Relaxed structures: Im-3m V(110) on P4/nmm AgLaOS(102)

8 cells of V(110) on 1 of AgLaOS(102), with [1-10] along [010]; the film is strained by +1.7% and −3.8% in the plane and +2.3% along its normal. The learned potential PET-MAD placed the film on the substrate, for up to three pairs of terminations. DFT then relaxed up to 6 Å on each side of the interface, with the rest of the substrate held and the rest of the film rigid, and the same atoms of each slab alone.

The interface (Ag12La12O12S12V48), relaxed in r2SCAN+rVV10:
96
Lattice="4.0521 0 0 0 12.118 0 0 0 43.2" pbc="T T F"
O 0.002 4.626 7.09
S 0.002 1.232 7.354
Ag 0.003 10.714 7.385
La 2.024 3.716 7.824
La 0 6.855 7.823
S 2.029 9.266 7.946
Ag 2.027 0.139 8.537
O 2.026 5.942 8.574
Ag 4.051 1.325 10.045
O 0.001 7.306 10.079
S 0.005 3.929 10.387
La 4.05 9.608 10.717
La 2.025 6.397 10.925
S 2.028 12.057 11.199
O 2.026 8.682 11.533
Ag 2.025 2.601 11.561
Ag 0 3.988 13.043
O 0 10.047 13.043
S 0 6.635 13.387
La 0 0.2 13.726
La 2.026 9.132 13.867
S 2.026 2.696 14.205
Ag 2.026 5.343 14.549
O 2.026 11.402 14.549
O 0 0.639 16.056
Ag 0 6.698 16.056
S 0 9.345 16.4
La 0 2.909 16.738
La 2.026 11.842 16.879
S 2.026 5.406 17.218
O 2.026 1.994 17.562
Ag 2.026 8.053 17.562
O 0 3.4 18.992
Ag 4.051 9.544 19.189
S 0 12.043 19.494
La 0 5.632 19.651
La 2.026 2.428 19.861
S 2.025 8.204 20.303
O 2.026 4.779 20.459
Ag 2.025 11.364 21.087
O 0 6.155 22.097
S 4.052 2.783 22.191
La 4.051 8.324 22.543
La 2.026 4.982 22.759
Ag 4.051 11.905 23.084
Ag 2.025 1.643 23.472
S 2.024 10.032 23.848
O 2.027 6.992 24.374
V 4.05 10.169 25.448
V 2.024 11.747 25.478
V 4.05 1.176 25.626
V 4.051 7.034 25.626
V 2.025 8.536 25.611
V 2.025 5.613 25.834
V 2.024 2.711 25.884
V 4.051 4.113 25.899
V 2.024 10.185 27.63
V 4.05 11.666 27.602
V 2.024 1.043 27.724
V 4.051 8.689 27.651
V 2.025 7.183 27.798
V 4.05 2.564 27.873
V 2.024 4.122 27.941
V 4.051 5.66 27.868
V 2.025 8.716 29.85
V 4.051 10.183 29.798
V 2.024 11.659 29.832
V 4.05 1.022 29.872
V 2.024 2.553 29.935
V 4.051 7.211 29.903
V 4.05 4.121 29.965
V 2.025 5.674 29.954
V 2.025 1.093 32.07
V 4.051 2.608 32.07
V 2.025 4.122 32.07
V 4.051 5.637 32.07
V 2.025 7.152 32.07
V 4.051 8.667 32.07
V 2.025 10.181 32.07
V 4.051 11.696 32.07
V 0.001 1.09 34.239
V 2.027 2.605 34.239
V 0.001 4.12 34.239
V 2.027 5.634 34.239
V 0.001 7.149 34.239
V 2.027 8.664 34.239
V 0.001 10.179 34.239
V 2.027 11.693 34.239
V 2.029 1.09 36.246
V 0.003 2.604 36.246
V 2.029 4.119 36.246
V 0.003 5.634 36.246
V 2.029 7.149 36.246
V 0.003 8.663 36.246
V 2.029 10.178 36.246
V 0.003 11.693 36.246

The strained slab of Im-3m V(110) alone (V48), relaxed in r2SCAN+rVV10:
48
Lattice="4.0521 0 0 0 12.118 0 0 0 24" pbc="T T F"
V 4.048 1.14 6.752
V 2.022 2.655 6.752
V 4.048 4.17 6.752
V 2.022 5.685 6.752
V 4.048 7.199 6.752
V 2.022 8.714 6.752
V 4.048 10.229 6.752
V 2.022 11.744 6.752
V 2.023 1.141 8.779
V 4.049 2.655 8.779
V 2.023 4.17 8.779
V 4.049 5.685 8.779
V 2.023 7.199 8.779
V 4.049 8.714 8.779
V 2.023 10.229 8.779
V 4.049 11.744 8.779
V 4.049 1.14 10.926
V 2.023 2.655 10.926
V 4.049 4.17 10.926
V 2.023 5.685 10.926
V 4.049 7.199 10.926
V 2.023 8.714 10.926
V 4.049 10.229 10.926
V 2.023 11.744 10.926
V 2.023 1.14 13.064
V 4.049 2.655 13.064
V 2.023 4.17 13.064
V 4.049 5.684 13.064
V 2.023 7.199 13.064
V 4.049 8.714 13.064
V 2.023 10.229 13.064
V 4.049 11.743 13.064
V 4.051 1.137 15.233
V 2.025 2.652 15.233
V 4.051 4.167 15.233
V 2.025 5.681 15.233
V 4.051 7.196 15.233
V 2.025 8.711 15.233
V 4.051 10.226 15.233
V 2.025 11.74 15.233
V 2.027 1.137 17.24
V 0.001 2.651 17.24
V 2.027 4.166 17.24
V 0.001 5.681 17.24
V 2.027 7.196 17.24
V 0.001 8.71 17.24
V 2.027 10.225 17.24
V 0.001 11.74 17.24
